Relaxed crystal structures

Y3Te5 (Pmmm), relaxed in r2SCAN+rVV10:
{"group": "Pmmm", "cell": {"a": 4.277, "b": 6.136, "c": 9.349}, "sites": [["Y", "2q", 0, 0, 0.2055], ["Y", "1h", 0.5, 0.5, 0.5], ["Te", "2o", 0.5, 0.2416, 0], ["Te", "2r", 0, 0.5, 0.2792], ["Te", "1d", 0.5, 0, 0.5]]}

CaYTe2 (P4/nmm), relaxed in r2SCAN+rVV10:
{"group": "P4/nmm", "origin": 2, "cell": {"a": 4.394, "c": 25.018}, "sites": [["Y", "2c", 0.25, 0.25, 0.0637], ["Te", "2c", 0.25, 0.25, 0.186], ["Ca", "2c", 0.25, 0.25, 0.3105], ["Te", "2c", 0.25, 0.25, 0.4367], ["Ca", "2c", 0.25, 0.25, 0.5643], ["Te", "2c", 0.25, 0.25, 0.6924], ["Y", "2c", 0.25, 0.25, 0.8184], ["Te", "2c", 0.25, 0.25, 0.9403]]}

Ca5Y3Te8 (P4/mmm), relaxed in r2SCAN+rVV10:
{"group": "P4/mmm", "cell": {"a": 4.416, "c": 25.092}, "sites": [["Y", "1a", 0, 0, 0], ["Y", "2h", 0.5, 0.5, 0.1192], ["Ca", "2g", 0, 0, 0.2479], ["Ca", "2h", 0.5, 0.5, 0.3732], ["Ca", "1b", 0, 0, 0.5], ["Te", "1c", 0.5, 0.5, 0], ["Te", "2g", 0, 0, 0.1235], ["Te", "2h", 0.5, 0.5, 0.2449], ["Te", "2g", 0, 0, 0.3732], ["Te", "1d", 0.5, 0.5, 0.5]]}

Ca2YTe3 (P4/nmm), relaxed in r2SCAN+rVV10:
{"group": "P4/nmm", "origin": 2, "cell": {"a": 4.416, "c": 18.866}, "sites": [["Y", "2c", 0.25, 0.25, 0.0772], ["Te", "2c", 0.25, 0.25, 0.2451], ["Ca", "2c", 0.25, 0.25, 0.4147], ["Te", "2c", 0.25, 0.25, 0.5836], ["Ca", "2c", 0.25, 0.25, 0.751], ["Te", "2c", 0.25, 0.25, 0.9154]]}

Ca2YTe3 (P-3m1), relaxed in r2SCAN:
{"group": "P-3m1", "cell": {"a": 4.462, "c": 21.763}, "sites": [["Te", "1a", 0, 0, 0], ["Y", "2d", "1/3", "2/3", 0.0747], ["Te", "2d", "1/3", "2/3", 0.8405], ["Ca", "2c", 0, 0, 0.2448], ["Te", "2d", "1/3", "2/3", 0.3294], ["Ca", "2d", "1/3", "2/3", 0.5852], ["Te", "1b", 0, 0, 0.5]]}

CaYTe2 (P4/nmm), relaxed in r2SCAN:
{"group": "P4/nmm", "origin": 2, "cell": {"a": 4.409, "c": 12.573}, "sites": [["Y", "2c", 0.25, 0.25, 0.1173], ["Te", "2c", 0.25, 0.25, 0.3701], ["Ca", "2c", 0.25, 0.25, 0.6246], ["Te", "2c", 0.25, 0.25, 0.8734]]}

Ca3YTe4 (P4/mmm), relaxed in r2SCAN:
{"group": "P4/mmm", "cell": {"a": 4.453, "c": 12.656}, "sites": [["Y", "1a", 0, 0, 0], ["Ca", "2h", 0.5, 0.5, 0.2489], ["Ca", "1b", 0, 0, 0.5], ["Te", "1c", 0.5, 0.5, 0], ["Te", "2g", 0, 0, 0.2461], ["Te", "1d", 0.5, 0.5, 0.5]]}

Ca5Y2Te7 (I4/mmm), relaxed in r2SCAN+rVV10:
{"group": "I4/mmm", "cell": {"a": 4.426, "c": 44.071}, "sites": [["Ca", "2a", 0, 0, 0], ["Ca", "4e", 0, 0, 0.1437], ["Ca", "4e", 0, 0, 0.4277], ["Y", "4e", 0, 0, 0.2834], ["Te", "4e", 0, 0, 0.0721], ["Te", "4e", 0, 0, 0.2141], ["Te", "4e", 0, 0, 0.355], ["Te", "2b", 0, 0, 0.5]]}
